Relaxed crystal structures

BaSr2Fe2N4 (Immm), relaxed in r2SCAN:
{"group": "Immm", "cell": {"a": 5.189, "b": 5.687, "c": 11.425}, "sites": [["Ba", "2a", 0, 0, 0], ["Sr", "4j", 0.5, 0, 0.2175], ["Fe", "4i", 0, 0, 0.3971], ["N", "4h", 0, 0.238, 0.5], ["N", "4i", 0, 0, 0.2455]]}

Li3Ba2NbN4 (C2/c), relaxed in r2SCAN:
{"group": "C2/c", "cell": {"a": 11.246, "b": 5.653, "c": 11.361, "beta": 121.5}, "sites": [["Ba", "8f", 0.2905, 1.0319, 0.3886], ["Nb", "4e", 0, 0.3855, 0.25], ["Li", "4e", 0, 0.8644, 0.25], ["Li", "8f", 0.3837, 0.5421, 0.4562], ["N", "8f", 0.1653, 0.5889, 0.3378], ["N", "8f", 0.0006, 1.1782, 0.1129]]}

BaMoN2 (P4/nmm), relaxed in r2SCAN:
{"group": "P4/nmm", "origin": 2, "cell": {"a": 4.023, "c": 8.177}, "sites": [["Ba", "2c", 0.25, 0.25, 0.8379], ["Mo", "2c", 0.25, 0.25, 0.4103], ["N", "2b", 0.75, 0.25, 0.5], ["N", "2c", 0.25, 0.25, 0.1888]]}

Ba3ZnTiN4 (P4/nmm), relaxed in r2SCAN:
{"group": "P4/nmm", "origin": 2, "cell": {"a": 4.058, "c": 21.063}, "sites": [["Ba", "2c", 0.25, 0.25, 0.1246], ["Ba", "2c", 0.25, 0.25, 0.7528], ["Ba", "2c", 0.25, 0.25, 0.5585], ["Ti", "2c", 0.25, 0.25, 0.9704], ["Zn", "2c", 0.25, 0.25, 0.3436], ["N", "2a", 0.75, 0.25, 0], ["N", "2c", 0.25, 0.25, 0.8847], ["N", "2c", 0.25, 0.25, 0.2571], ["N", "2c", 0.25, 0.25, 0.43]]}

NaBa2ZrN3 (P4/nmm), no spin, relaxed in r2SCAN:
{"group": "P4/nmm", "origin": 2, "cell": {"a": 4.122, "c": 15.601}, "sites": [["Na", "2a", 0.75, 0.25, 0], ["N", "2c", 0.25, 0.25, 0.1092], ["Ba", "2c", 0.25, 0.25, 0.8484], ["Ba", "2c", 0.25, 0.25, 0.3029], ["N", "2c", 0.25, 0.25, 0.6762], ["Zr", "2c", 0.25, 0.25, 0.548], ["N", "2b", 0.75, 0.25, 0.5]]}

LiBa2ZrN3 (P4/nmm), no spin, relaxed in r2SCAN:
{"group": "P4/nmm", "origin": 2, "cell": {"a": 4.048, "c": 15.255}, "sites": [["Li", "2a", 0.75, 0.25, 0], ["N", "2c", 0.25, 0.25, 0.078], ["Ba", "2c", 0.25, 0.25, 0.8714], ["Ba", "2c", 0.25, 0.25, 0.2945], ["N", "2c", 0.25, 0.25, 0.6833], ["Zr", "2c", 0.25, 0.25, 0.5513], ["N", "2b", 0.75, 0.25, 0.5]]}

Ba2ZrTiN4 (P4/nmm), relaxed in r2SCAN:
{"group": "P4/nmm", "origin": 2, "cell": {"a": 4.067, "c": 16.563}, "sites": [["Ba", "2c", 0.25, 0.25, 0.1576], ["Ba", "2c", 0.25, 0.25, 0.6833], ["Ti", "2c", 0.25, 0.25, 0.9623], ["Zr", "2c", 0.25, 0.25, 0.453], ["N", "2a", 0.75, 0.25, 0], ["N", "2b", 0.75, 0.25, 0.5], ["N", "2c", 0.25, 0.25, 0.8534], ["N", "2c", 0.25, 0.25, 0.3318]]}

Ba3CdTiN4 (P4/nmm), no spin, relaxed in r2SCAN:
{"group": "P4/nmm", "origin": 2, "cell": {"a": 4.06, "c": 21.935}, "sites": [["Ba", "2c", 0.25, 0.25, 0.1197], ["Ba", "2c", 0.25, 0.25, 0.7629], ["Ba", "2c", 0.25, 0.25, 0.556], ["Ti", "2c", 0.25, 0.25, 0.9716], ["Cd", "2c", 0.25, 0.25, 0.3398], ["N", "2a", 0.75, 0.25, 0], ["N", "2c", 0.25, 0.25, 0.8893], ["N", "2c", 0.25, 0.25, 0.2463], ["N", "2c", 0.25, 0.25, 0.4331]]}

Ba3CuNbN4 (P4/nmm), no spin, relaxed in r2SCAN:
{"group": "P4/nmm", "origin": 2, "cell": {"a": 4.078, "c": 21.277}, "sites": [["Ba", "2c", 0.25, 0.25, 0.1417], ["Ba", "2c", 0.25, 0.25, 0.7306], ["Ba", "2c", 0.25, 0.25, 0.5573], ["Nb", "2c", 0.25, 0.25, 0.9697], ["Cu", "2c", 0.25, 0.25, 0.3446], ["N", "2a", 0.75, 0.25, 0], ["N", "2c", 0.25, 0.25, 0.8847], ["N", "2c", 0.25, 0.25, 0.2567], ["N", "2c", 0.25, 0.25, 0.4287]]}
